Relaxed surfaces of AgC3O5N5 (P21/c)

Miller indices refer to the conventional cell with roughly a = 10.2 Å, b = 4.9 Å, c = 14.4 Å, beta = 103.5°. A slab's termination, or an adsorbate's site, needn't be the most stable one. Unless it was free, the lattice is the bulk crystal's, which may come from another functional.

A (011) slab (12 Ag, 36 C, 60 N and 60 O atoms), relaxed in r2SCAN:
168
Lattice="10.09 0 0 -3.3517 14.8262 0 0 0 30.3646" pbc="T T F"
O 3.198 7.019 7.124
N 2.013 6.657 7.732
N 3.898 7.896 7.856
O -2.182 14.538 7.963
O -0.552 13.11 8.139
N -1.151 14.121 8.522
C 1.988 7.307 8.862
C 3.19 8.095 8.945
N 4.643 4.228 9.246
O 5.301 5.391 9.337
Ag 9.442 0.174 9.363
O 0.545 9.378 9.544
O 1.229 1.708 9.627
O 7.138 12.258 9.644
C -0.627 14.777 9.648
O 7.929 1.977 9.676
C 0.895 7.187 9.81
C 5.335 3.361 9.948
O 1.146 4.948 9.894
N 3.704 8.965 9.885
O 7.363 9.687 9.877
N 4.823 2.083 10.064
N 6.452 5.264 10.096
N 2.118 1.049 10.204
N 0.257 8.342 10.208
N 0.498 5.939 10.269
Ag -0.816 11.153 10.266
N 6.101 12.138 10.31
C 0.495 14.222 10.366
C 6.498 4.017 10.486
O 5.321 13.12 10.489
N 6.463 9.801 10.723
N 0.598 12.955 10.671
N 5.497 1.349 10.835
N 8.239 2.374 10.833
C 5.003 0.059 10.92
N 2.991 9.059 10.921
C 5.732 10.953 10.905
O -0.484 5.811 11.04
Ag 7.551 7.083 10.978
O -0.527 8.405 11.174
C 7.572 3.486 11.3
O 2.498 1.378 11.363
O 1.767 12.824 11.407
O 9.106 1.768 11.497
O 6.143 8.834 11.472
N 2.386 14.006 11.557
Ag 0.945 3.142 11.843
C 3.467 10.001 11.817
C 4.603 10.887 11.81
O 3.361 5.253 12.015
N 7.994 4.155 12.439
O -2.22 12.824 12.512
N 2.203 4.856 12.659
N 3.975 6.243 12.68
O 7.37 5.198 12.763
O -0.673 11.328 12.823
N 2.734 10.261 12.872
N 4.499 11.663 12.854
O 8.952 3.747 13.113
N -1.249 12.387 13.16
O 3.344 11.278 13.51
C 2.097 5.599 13.728
C 3.243 6.473 13.744
Ag 5.823 13.343 13.776
N 4.526 2.547 14.088
O -2.321 14.753 14.203
O 5.145 3.723 14.26
O 0.631 7.677 14.285
C -0.759 13.05 14.278
O 7.778 0.309 14.416
O 7.105 10.659 14.423
O 7.314 8.091 14.531
C 5.237 1.66 14.742
O 1.192 3.256 14.728
C 0.991 5.5 14.657
N 3.715 7.393 14.656
N 4.732 0.374 14.785
N -1.414 14.151 14.801
Ag -0.866 9.422 14.925
N 6.291 3.583 15.021
N 0.308 6.661 14.956
C 0.353 12.511 15.036
N 0.576 4.267 15.137
N 6.162 10.559 15.228
C 6.385 2.316 15.329
N 0.447 11.243 15.344
Ag 7.604 5.405 15.439
N 6.431 8.165 15.408
N 8.152 0.676 15.564
O 5.547 11.571 15.637
C 1.501 13.166 15.623
N 2.006 14.452 15.579
N 3.023 7.433 15.708
C 5.748 9.326 15.707
O -0.576 6.735 15.834
O -0.367 4.167 15.942
O -1.04 14.517 15.949
C 7.497 1.776 16.087
O 6.108 7.15 16.08
O 1.594 11.103 16.105
O 9.059 0.074 16.161
N 2.212 12.279 16.276
Ag 0.915 1.484 16.589
C 3.496 8.354 16.621
C 4.641 9.228 16.637
O 3.394 3.548 16.855
N 7.988 2.439 17.205
O -2.214 11.079 17.252
N 2.24 3.163 17.511
O 7.411 3.498 17.542
N 4.004 4.565 17.493
O -0.632 9.628 17.602
N 2.763 8.583 17.684
N 4.535 9.97 17.705
O 8.958 2.002 17.853
N -1.255 10.671 17.926
O 3.377 9.573 18.35
C 3.271 4.825 18.548
Ag 5.793 11.684 18.521
C 2.135 3.939 18.555
N 4.353 0.82 18.807
O 0.595 5.992 18.892
O -2.368 13.058 18.868
O 4.972 2.003 18.958
O 4.24 13.448 19.002
C -0.833 11.34 19.065
O 7.265 6.421 19.191
O 7.223 9.016 19.325
N 3.747 5.767 19.444
Ag -0.813 7.744 19.387
C 1.735 14.767 19.445
C 1.006 3.873 19.46
N -1.5 12.452 19.532
N 1.241 13.478 19.53
N 0.275 5.026 19.642
N 6.14 1.871 19.694
O 1.417 1.707 19.876
C 0.24 10.809 19.879
C 6.243 0.604 19.998
N 0.637 2.688 20.055
Ag 7.554 3.674 20.099
N 6.24 8.887 20.096
N 6.481 6.484 20.157
N 4.62 13.777 20.16
N 0.287 9.562 20.269
N 1.915 12.743 20.3
C 1.404 11.465 20.416
O -0.625 5.139 20.488
N 3.034 5.861 20.48
O 5.593 9.879 20.471
C 5.844 7.639 20.554
C 7.365 0.049 20.717
O -0.4 2.568 20.72
O -1.19 12.849 20.688
O 5.509 13.118 20.738
O 6.194 5.449 20.821
O 1.437 9.435 21.028
Ag -2.704 14.653 21.002
N 2.095 10.598 21.118
C 3.548 6.731 21.42
C 4.75 7.52 21.502
N 7.889 0.705 21.843
O 7.29 1.716 22.226
O 8.921 0.288 22.401
N 2.84 6.93 22.509
N 4.725 8.17 22.633
O 3.54 7.808 23.24
